Relaxed point defects in BiLi3O4 (P42/mnm)

Each is one defect in a periodic cell, named by the atoms that it adds and removes. Nearby atoms may have rearranged, and its site needn't be the most stable one. Unless it was free, the lattice is the bulk crystal's, which may come from another functional.

One O vacancy (Bi16Li48O63), relaxed in r2SCAN+rVV10:
127
Lattice="0 8.6633 -8.451 8.6633 0 -8.451 0 -8.6633 -8.451" pbc="T T T"
O 7.597 -1.074 -23.225
O 7.596 -3.204 -21.135
Bi 7.509 -1.17 -21.127
O 5.478 -1.055 -21.127
O 7.668 0.972 -21.097
Li 3.377 0.803 -19.313
Li 7.778 -3.387 -19.023
O 3.292 -1.137 -18.952
O 7.567 -1.094 -19.009
Li 5.328 -0.908 -19.006
O 5.304 1.127 -18.983
Li 7.55 1.125 -19.015
Bi 5.465 3.158 -19.007
O 7.494 3.257 -18.977
Li 7.726 5.306 -18.996
O 7.937 -7.681 -16.902
O 5.434 -5.425 -16.902
Li 7.788 -5.363 -16.902
O 3.311 -3.26 -16.902
Li 5.502 -3.264 -16.902
O 7.604 -3.223 -16.902
Li 3.542 -1.244 -16.902
Bi 7.516 -1.2 -16.902
O 5.484 -1.038 -16.902
O 7.651 0.95 -16.902
Li 5.568 0.998 -16.902
Bi 1.437 1.156 -16.902
O 5.245 3.117 -16.902
Li 7.749 3.499 -16.902
O 7.545 5.461 -16.902
Bi 7.578 7.52 -16.902
O 3.292 -1.137 -14.852
O 5.418 -7.526 -14.819
Li 7.644 -7.521 -14.832
Bi 5.521 -5.501 -14.79
O 7.548 -5.398 -14.769
O 3.373 -5.318 -14.794
O 5.317 -3.36 -14.786
Li 7.778 -3.387 -14.781
O 1.148 -3.287 -14.765
Bi 3.173 -3.182 -14.781
Li 1.131 -1.134 -14.805
O 7.567 -1.094 -14.795
Li 5.328 -0.908 -14.798
O 5.304 1.127 -14.821
Li 7.55 1.125 -14.789
Bi 5.465 3.158 -14.797
O 7.494 3.257 -14.827
O 3.322 3.359 -14.793
O 5.302 5.297 -14.802
Li 7.726 5.306 -14.808
O 1.152 1.065 -14.706
Li 3.377 0.803 -14.491
Li 3.469 7.678 -12.752
Li 5.287 -7.695 -12.728
Li 3.201 -5.482 -12.707
O 5.4 -5.438 -12.67
Li 7.702 -5.239 -12.664
Li 0.947 -3.445 -12.684
O 3.297 -3.224 -12.678
Li 5.472 -3.195 -12.675
O 7.596 -3.204 -12.669
Bi 7.509 -1.17 -12.677
O 5.478 -1.055 -12.677
O 7.668 0.972 -12.707
O 5.4 3.225 -12.683
Li 7.702 3.424 -12.689
Li 0.947 5.218 -12.669
O 3.297 5.439 -12.675
Li 5.472 5.469 -12.678
O 0.981 -0.991 -12.639
Li 3.469 -0.985 -12.601
O 3.205 1.038 -12.587
Li 5.287 0.968 -12.625
Bi 1.158 1.163 -12.644
O 1.065 3.197 -12.625
Li 3.201 3.181 -12.646
O 3.322 -5.305 -10.56
O 5.302 -3.366 -10.551
O 1.142 -3.264 -10.578
Bi 3.165 -3.152 -10.572
Li 1.118 -1.135 -10.561
O 7.597 -1.074 -10.579
Bi 5.521 3.162 -10.563
O 3.373 3.345 -10.559
O 7.548 3.265 -10.584
Li 0.887 3.379 -10.556
O 5.317 5.304 -10.567
O 1.148 5.376 -10.588
Bi 3.173 5.482 -10.572
Li 0.94 -5.322 -10.54
O 3.302 -1.131 -10.547
Li 5.356 -0.883 -10.538
Li 3.395 0.894 -10.549
O 1.027 1.06 -10.543
O 5.418 1.137 -10.534
Li 7.644 1.143 -10.521
Li 1.131 7.529 -10.548
O 1.102 -5.427 -8.451
Li 3.135 -5.175 -8.451
Li 0.935 -3.494 -8.451
O 3.287 -3.214 -8.451
Li 5.486 -3.104 -8.451
O 0.986 -0.974 -8.451
Li 3.444 -0.966 -8.451
O 5.538 -1.015 -8.451
Li 5.216 0.972 -8.451
O 3.19 1.055 -8.451
Bi 1.157 1.167 -8.451
O 1.061 3.196 -8.451
Li 3.21 3.193 -8.451
Li 0.957 5.373 -8.451
O 0.976 7.467 -8.451
Li 0.94 -5.322 -6.362
O 3.302 -1.131 -6.355
Li 5.356 -0.883 -6.364
Li 3.395 0.894 -6.353
O 1.027 1.06 -6.36
O 1.142 -3.264 -6.324
Bi 3.165 -3.152 -6.33
Li 1.118 -1.135 -6.341
Li 0.887 3.379 -6.346
O 0.981 -0.991 -4.263
O 3.205 1.038 -4.315
Bi 1.158 1.163 -4.258
O 1.065 3.197 -4.277
O 1.152 1.065 -2.196
